Relaxed structures from a DFT study of SiMe3F adsorbed on bare Rh(111)

They can include metastable forms and reference structures, such as a clean host or a free molecule. Learned potentials proposed many of the starting structures, and made any amorphous part.

A slab (C3FH9Rh64Si), relaxed in r2SCAN+rVV10 with the first 32 atoms held:
78
Lattice="10.7142 0 0 -5.3571 9.2788 0 0 0 27" pbc="T T F"
Rh 0 1.546 5
Rh 2.679 1.546 5
Rh 5.357 1.546 5
Rh 8.036 1.546 5
Rh -1.339 3.866 5
Rh 1.339 3.866 5
Rh 4.018 3.866 5
Rh 6.696 3.866 5
Rh -2.679 6.186 5
Rh 0 6.186 5
Rh 2.679 6.186 5
Rh 5.357 6.186 5
Rh -4.018 8.506 5
Rh -1.339 8.506 5
Rh 1.339 8.506 5
Rh 4.018 8.506 5
Rh 1.339 0.773 7.187
Rh 4.018 0.773 7.187
Rh 6.696 0.773 7.187
Rh 9.375 0.773 7.187
Rh 0 3.093 7.187
Rh 2.679 3.093 7.187
Rh 5.357 3.093 7.187
Rh 8.036 3.093 7.187
Rh -1.339 5.413 7.187
Rh 1.339 5.413 7.187
Rh 4.018 5.413 7.187
Rh 6.696 5.413 7.187
Rh -2.679 7.732 7.187
Rh 0 7.732 7.187
Rh 2.679 7.732 7.187
Rh 5.357 7.732 7.187
Rh 2.675 0.002 9.335
Rh 5.353 0.002 9.335
Rh 8.031 0.003 9.334
Rh 10.71 0.003 9.335
Rh 1.334 2.323 9.334
Rh 4.013 2.322 9.336
Rh 6.692 2.322 9.336
Rh 9.37 2.322 9.334
Rh -0.005 4.646 9.345
Rh 2.673 4.643 9.336
Rh 5.352 4.642 9.337
Rh 8.031 4.642 9.335
Rh -1.342 6.961 9.348
Rh 1.331 6.96 9.345
Rh 4.013 6.962 9.335
Rh 6.693 6.962 9.335
Rh -0.008 1.55 11.491
Rh 2.67 1.553 11.489
Rh 5.351 1.554 11.49
Rh 8.028 1.551 11.492
Rh -1.35 3.862 11.485
Rh 1.337 3.862 11.487
Rh 4.011 3.87 11.492
Rh 6.687 3.868 11.49
Rh -2.698 6.187 11.494
Rh -0.003 6.188 11.522
Rh 2.681 6.19 11.487
Rh 5.347 6.19 11.489
Rh -4.03 8.512 11.489
Rh -1.35 8.521 11.494
Rh 1.338 8.517 11.485
Rh 4.011 8.511 11.491
H -3.079 6.249 13.96
F 0.055 6.159 13.967
H -1.579 8.838 13.954
H -2.489 4.828 14.833
H -0.047 9.032 14.817
C -2.589 5.915 14.887
C -1.04 8.581 14.879
Si -0.948 6.745 15.118
H -3.271 6.155 15.707
H -1.582 9.059 15.701
C -0.141 6.283 16.723
H -0.034 5.2 16.808
H 0.853 6.728 16.802
H -0.733 6.63 17.574

A slab (C3FH9Rh64Si), relaxed in r2SCAN+rVV10 with the first 32 atoms held:
78
Lattice="10.7142 0 0 -5.3571 9.2788 0 0 0 27" pbc="T T F"
Rh 0 1.546 5
Rh 2.679 1.546 5
Rh 5.357 1.546 5
Rh 8.036 1.546 5
Rh -1.339 3.866 5
Rh 1.339 3.866 5
Rh 4.018 3.866 5
Rh 6.696 3.866 5
Rh -2.679 6.186 5
Rh 0 6.186 5
Rh 2.679 6.186 5
Rh 5.357 6.186 5
Rh -4.018 8.506 5
Rh -1.339 8.506 5
Rh 1.339 8.506 5
Rh 4.018 8.506 5
Rh 1.339 0.773 7.187
Rh 4.018 0.773 7.187
Rh 6.696 0.773 7.187
Rh 9.375 0.773 7.187
Rh 0 3.093 7.187
Rh 2.679 3.093 7.187
Rh 5.357 3.093 7.187
Rh 8.036 3.093 7.187
Rh -1.339 5.413 7.187
Rh 1.339 5.413 7.187
Rh 4.018 5.413 7.187
Rh 6.696 5.413 7.187
Rh -2.679 7.732 7.187
Rh 0 7.732 7.187
Rh 2.679 7.732 7.187
Rh 5.357 7.732 7.187
Rh 2.674 0.003 9.336
Rh 5.352 0.001 9.341
Rh 8.031 0.003 9.336
Rh 10.709 0.003 9.335
Rh 1.335 2.322 9.335
Rh 4.013 2.322 9.336
Rh 6.691 2.322 9.335
Rh 9.37 2.322 9.335
Rh -0.005 4.642 9.336
Rh 2.673 4.643 9.336
Rh 5.352 4.642 9.337
Rh 8.031 4.643 9.336
Rh -1.343 6.963 9.341
Rh 1.333 6.963 9.341
Rh 4.012 6.962 9.336
Rh 6.692 6.962 9.336
Rh -0.008 1.551 11.491
Rh 2.67 1.555 11.489
Rh 5.35 1.558 11.489
Rh 8.029 1.554 11.489
Rh -1.349 3.868 11.489
Rh 1.334 3.867 11.489
Rh 4.011 3.871 11.491
Rh 6.688 3.871 11.492
Rh -2.692 6.187 11.489
Rh -0.008 6.184 11.499
Rh 2.677 6.187 11.489
Rh 5.35 6.19 11.492
Rh -4.03 8.509 11.489
Rh -1.352 8.513 11.5
Rh 1.337 8.512 11.499
Rh 4.014 8.509 11.489
H -0.006 5.901 13.8
H -1.589 8.628 13.788
H 1.581 8.619 13.793
C -0.02 5.954 14.904
C -1.54 8.621 14.892
C 1.533 8.604 14.897
H 3.802 0.386 15.215
H 6.919 0.365 15.228
H -0.917 5.424 15.233
H -2.453 8.134 15.242
H 2.439 8.102 15.243
H 0.857 5.406 15.256
Si -0.009 7.729 15.454
F -0.012 7.736 17.06

A slab (C3FH9Rh64Si), relaxed in rev-vdW-DF2 with the first 32 atoms held:
78
Lattice="10.7806 0 0 -5.3903 9.3363 0 0 0 27.1674" pbc="T T F"
Rh 0 1.556 5.031
Rh 2.696 1.556 5.031
Rh 5.39 1.556 5.031
Rh 8.086 1.556 5.031
Rh -1.347 3.89 5.031
Rh 1.347 3.89 5.031
Rh 4.043 3.89 5.031
Rh 6.737 3.89 5.031
Rh -2.696 6.224 5.031
Rh 0 6.224 5.031
Rh 2.696 6.224 5.031
Rh 5.39 6.224 5.031
Rh -4.043 8.559 5.031
Rh -1.347 8.559 5.031
Rh 1.347 8.559 5.031
Rh 4.043 8.559 5.031
Rh 1.347 0.778 7.232
Rh 4.043 0.778 7.232
Rh 6.737 0.778 7.232
Rh 9.433 0.778 7.232
Rh 0 3.112 7.232
Rh 2.696 3.112 7.232
Rh 5.39 3.112 7.232
Rh 8.086 3.112 7.232
Rh -1.347 5.447 7.232
Rh 1.347 5.447 7.232
Rh 4.043 5.447 7.232
Rh 6.738 5.447 7.232
Rh -2.696 7.78 7.232
Rh 0 7.78 7.232
Rh 2.696 7.78 7.232
Rh 5.39 7.78 7.232
Rh 2.69 0.003 9.395
Rh 5.385 0.003 9.396
Rh 8.08 0.003 9.395
Rh 10.775 0.003 9.396
Rh 1.341 2.337 9.396
Rh 4.037 2.337 9.397
Rh 6.732 2.337 9.397
Rh 9.427 2.337 9.395
Rh -0.006 4.674 9.403
Rh 2.689 4.672 9.397
Rh 5.384 4.671 9.397
Rh 8.08 4.671 9.395
Rh -1.351 7.004 9.404
Rh 1.339 7.004 9.404
Rh 4.036 7.006 9.396
Rh 6.733 7.005 9.396
Rh -0.008 1.56 11.564
Rh 2.686 1.561 11.563
Rh 5.383 1.562 11.563
Rh 8.077 1.56 11.564
Rh -1.358 3.888 11.557
Rh 1.344 3.888 11.56
Rh 4.035 3.894 11.565
Rh 6.728 3.892 11.562
Rh -2.712 6.227 11.563
Rh -0.006 6.227 11.587
Rh 2.694 6.228 11.561
Rh 5.38 6.229 11.562
Rh -4.053 8.565 11.562
Rh -1.358 8.572 11.563
Rh 1.343 8.568 11.559
Rh 4.035 8.563 11.564
H -3.064 6.242 14.095
F 0.055 6.152 14.172
H -1.472 8.846 14.208
H -2.543 4.801 15.005
C -2.621 5.898 15.05
C -1.036 8.553 15.182
H -0.035 9.006 15.248
Si -0.965 6.698 15.347
H -3.337 6.159 15.847
H -1.667 8.996 15.969
H -0.105 5.052 16.99
C -0.195 6.147 16.954
H 0.811 6.576 17.079
H -0.808 6.464 17.812

A slab (C3FH9Rh64Si), relaxed in vdW-DF2 with the first 32 atoms held:
78
Lattice="11.1738 0 0 -5.5869 9.6768 0 0 0 28.1583" pbc="T T F"
Rh 0 1.612 5.215
Rh 2.794 1.612 5.215
Rh 5.587 1.612 5.215
Rh 8.381 1.612 5.215
Rh -1.396 4.032 5.215
Rh 1.396 4.032 5.215
Rh 4.19 4.032 5.215
Rh 6.983 4.032 5.215
Rh -2.794 6.451 5.215
Rh 0 6.451 5.215
Rh 2.794 6.451 5.215
Rh 5.587 6.451 5.215
Rh -4.19 8.871 5.215
Rh -1.396 8.871 5.215
Rh 1.396 8.871 5.215
Rh 4.19 8.871 5.215
Rh 1.396 0.806 7.495
Rh 4.19 0.806 7.495
Rh 6.983 0.806 7.495
Rh 9.777 0.806 7.495
Rh 0 3.226 7.495
Rh 2.794 3.226 7.495
Rh 5.587 3.226 7.495
Rh 8.381 3.226 7.495
Rh -1.396 5.645 7.495
Rh 1.396 5.645 7.495
Rh 4.19 5.645 7.495
Rh 6.983 5.645 7.495
Rh -2.794 8.064 7.495
Rh 0 8.064 7.495
Rh 2.794 8.064 7.495
Rh 5.587 8.064 7.495
Rh 2.788 0.003 9.734
Rh 5.582 0.003 9.735
Rh 8.375 0.003 9.735
Rh 11.168 0.003 9.735
Rh 1.391 2.422 9.735
Rh 4.185 2.422 9.736
Rh 6.978 2.422 9.736
Rh 9.772 2.422 9.734
Rh -0.006 4.844 9.742
Rh 2.787 4.842 9.736
Rh 5.581 4.841 9.736
Rh 8.375 4.841 9.734
Rh -1.399 7.259 9.743
Rh 1.389 7.26 9.742
Rh 4.184 7.261 9.735
Rh 6.978 7.261 9.734
Rh -0.008 1.616 11.985
Rh 2.785 1.617 11.984
Rh 5.579 1.619 11.985
Rh 8.372 1.617 11.985
Rh -1.408 4.029 11.979
Rh 1.392 4.029 11.981
Rh 4.183 4.036 11.986
Rh 6.974 4.035 11.984
Rh -2.812 6.454 11.98
Rh -0.007 6.454 12.004
Rh 2.793 6.456 11.981
Rh 5.578 6.456 11.984
Rh -4.2 8.876 11.983
Rh -1.409 8.884 11.981
Rh 1.392 8.881 11.98
Rh 4.183 8.875 11.985
F 0.096 6.387 14.738
H -3.02 6.326 14.851
H -1.527 9.04 14.856
H -2.401 4.95 15.771
C -2.525 6.036 15.785
C -1.029 8.775 15.796
H -0.048 9.258 15.8
Si -0.875 6.912 15.977
H -3.201 6.289 16.608
H -1.619 9.201 16.613
H 0.15 5.336 17.61
C 0.013 6.419 17.558
H 0.999 6.887 17.617
H -0.558 6.728 18.439
